Relaxed point defects in Hf2Ni3Si5 (Ibam)

Each is one defect in a periodic cell, named by the atoms that it adds and removes. Nearby atoms may have rearranged, and its site needn't be the most stable one. Unless it was free, the lattice is the bulk crystal's, which may come from another functional.

As in place of one Hf atom (AsHf11Ni18Si30), relaxed in r2SCAN:
60
Lattice="-9.7161 0 0 0 10.3915 0 4.8581 -5.1957 -8.061" pbc="T T T"
Si -3.298 0.942 -8.058
Ni -1.179 1.46 -8.058
Ni -3.61 -3.755 -8.025
As -2.214 -1.902 -7.614
Si -4.813 2.435 -6.76
Si 0.091 -2.741 -6.747
Si -4.918 -2.436 -6.666
Ni -4.924 0.034 -6.695
Si -0.004 0.027 -6.742
Si 0.025 2.767 -6.715
Si -4.854 5.228 -6.71
Ni 0.034 5.217 -6.711
Ni -1.25 -1.423 -5.442
Hf 2.287 -1.336 -5.37
Si -3.419 -1.075 -5.356
Si -6.37 1.173 -5.378
Hf -2.279 1.399 -5.376
Ni 1.195 1.402 -5.373
Ni -3.636 3.812 -5.414
Hf 2.552 3.851 -5.379
Si -1.487 4.09 -5.385
Ni -6.073 6.593 -5.355
Si 1.501 6.342 -5.336
Hf -2.616 6.55 -5.34
Si -0.02 -0.019 -4.079
Si -4.845 2.479 -4.071
Si -4.842 5.2 -4.051
Si -4.885 -2.443 -4.007
Ni -4.901 0.037 -4.005
Si 0.008 2.771 -4.036
Ni 0.001 5.208 -4.027
Si -0.022 7.683 -4.045
Ni -6.045 3.817 -2.754
Ni 1.169 -1.372 -2.679
Hf -2.273 -1.349 -2.709
Si -6.385 -1.119 -2.676
Si -3.356 1.16 -2.702
Hf -7.432 1.384 -2.715
Ni -1.193 1.39 -2.715
Hf -2.56 3.86 -2.71
Si -1.503 6.36 -2.695
Hf -7.149 6.567 -2.66
Ni -3.66 6.594 -2.688
Si 1.515 4.081 -2.628
Ni -4.806 -0.032 -1.376
Si -4.862 2.506 -1.377
Si 0.001 2.729 -1.374
Ni -0.042 5.233 -1.374
Si -4.841 7.954 -1.356
Si 0.011 0.051 -1.329
Si -4.905 5.202 -1.338
Si 0.042 7.625 -1.306
Si -6.294 1.03 -0.045
Hf -2.293 1.378 -0.01
Ni -3.619 3.832 -0.024
Si -1.47 4.077 -0.023
Hf -2.55 6.582 -0.012
Hf -7.458 8.998 -0.009
Ni -1.162 9.022 -0.004
Si -3.321 9.275 -0.005

As in place of one Ni atom (AsHf12Ni17Si30), relaxed in r2SCAN:
60
Lattice="-9.7161 0 0 0 10.3915 0 4.8581 -5.1957 -8.061" pbc="T T T"
Si -1.25 -4.173 -8.059
Hf 2.566 -3.787 -8.059
As -3.471 -3.548 -8.058
Ni 1.173 -1.351 -8.06
Hf -1.939 -1.323 -8.059
Si 3.321 -1.092 -8.059
Si -3.338 1.055 -8.06
Ni -1.186 1.428 -8.06
Hf 2.328 1.411 -8.059
Ni 3.767 3.859 -8.059
Si 1.594 4.054 -8.059
Si 0.083 -2.742 -6.679
Ni -4.919 0.045 -6.713
Si 0.023 0.028 -6.684
Si -4.841 2.427 -6.721
Si 0.036 2.735 -6.715
Ni 0.123 5.138 -6.677
Si -4.924 5.166 -6.593
Si -5.126 -2.329 -6.517
Si -3.381 -1.146 -5.451
Ni -1.237 -1.446 -5.391
Si -6.38 1.159 -5.35
Hf -2.297 1.357 -5.415
Ni -3.628 3.782 -5.406
Si -1.482 4.077 -5.4
Hf -2.656 6.523 -5.38
Hf 2.284 -1.346 -5.301
Ni 1.18 1.386 -5.33
Hf 2.524 3.81 -5.312
Si 1.508 6.33 -5.311
Ni -6.07 6.537 -5.284
Si -0.014 -0.088 -4.063
Si -0.031 2.781 -4.063
Si -4.889 -2.415 -3.996
Ni -4.856 0.009 -4.049
Si -4.868 2.474 -4.044
Si -4.872 5.108 -3.996
Ni 0.002 5.204 -4.009
Si -0.01 7.668 -4.015
Ni -1.212 1.341 -2.775
Hf -2.574 3.85 -2.758
Hf -2.335 -1.386 -2.745
Ni 1.23 -1.416 -2.653
Si -6.34 -1.118 -2.658
Si -3.35 1.134 -2.747
Hf -7.519 1.327 -2.675
Ni -6.095 3.749 -2.667
Si -1.522 6.355 -2.706
Ni -3.679 6.581 -2.728
Si 1.476 4.05 -2.606
Hf -7.154 6.552 -2.644
Si -0.066 -0.031 -1.466
Si -0.269 2.866 -1.541
Ni -4.735 -0.058 -1.38
Si -4.776 2.453 -1.379
Si -4.836 5.223 -1.374
Ni -0.061 5.24 -1.345
Si 0.017 7.623 -1.337
Si -4.823 7.931 -1.343
Hf -7.428 9.002 0.001

As in place of one Si atom (AsHf12Ni18Si29), relaxed in r2SCAN:
60
Lattice="-9.7161 0 0 0 10.3915 0 4.8581 -5.1957 -8.061" pbc="T T T"
Si 0.062 -2.723 -6.665
Si -4.876 -2.442 -6.701
Ni -4.869 0.002 -6.715
Si -0.004 0 -6.716
Si -4.857 2.46 -6.716
Si -0.006 2.735 -6.723
Si -4.869 5.186 -6.714
Ni 0.048 5.187 -6.689
Ni -1.217 -1.414 -5.39
Hf 2.32 -1.359 -5.361
Si -3.365 -1.126 -5.373
Si -6.358 1.142 -5.374
Hf -2.29 1.36 -5.384
Ni 1.203 1.394 -5.384
Ni -3.645 3.808 -5.378
Hf 2.572 3.83 -5.373
Si -1.493 4.066 -5.37
Ni -6.049 6.581 -5.358
Si 1.519 6.331 -5.349
Hf -2.608 6.563 -5.333
Si -4.853 -2.455 -4.024
Ni -4.86 0.008 -4.031
Si -0.001 -0.015 -4.05
Si -4.857 2.468 -4.036
Si 0.005 2.741 -4.037
Si -4.859 5.18 -4.011
Ni -0.002 5.204 -4.03
Si 0.001 7.663 -4.025
Hf -2.286 -1.365 -2.688
Ni 1.213 -1.388 -2.683
Si -6.351 -1.129 -2.691
Si -3.339 1.135 -2.712
Hf -7.466 1.367 -2.728
Ni -1.191 1.385 -2.703
Ni -6.075 3.782 -2.671
Hf -2.538 3.837 -2.7
Si 1.493 4.069 -2.688
Si -1.5 6.337 -2.687
Hf -7.148 6.556 -2.677
Ni -3.655 6.59 -2.677
Ni -4.81 -0.008 -1.372
Si -4.796 2.473 -1.396
Si -0.018 2.753 -1.36
Si -0.011 -0.01 -1.347
Si -4.862 5.195 -1.345
Ni -0.011 5.197 -1.346
Si 0.001 7.655 -1.345
Si -4.864 7.931 -1.338
As -6.38 1.124 0
Ni -8.581 1.412 0
Hf -2.275 1.359 0
Ni -3.669 3.791 0
Hf -7.155 3.851 0
Si -1.51 4.064 0
Si -8.232 6.321 0
Ni -6.079 6.588 0
Hf -2.579 6.553 0
Hf -7.448 9.007 0
Ni -1.205 8.987 0
Si -3.354 9.252 0
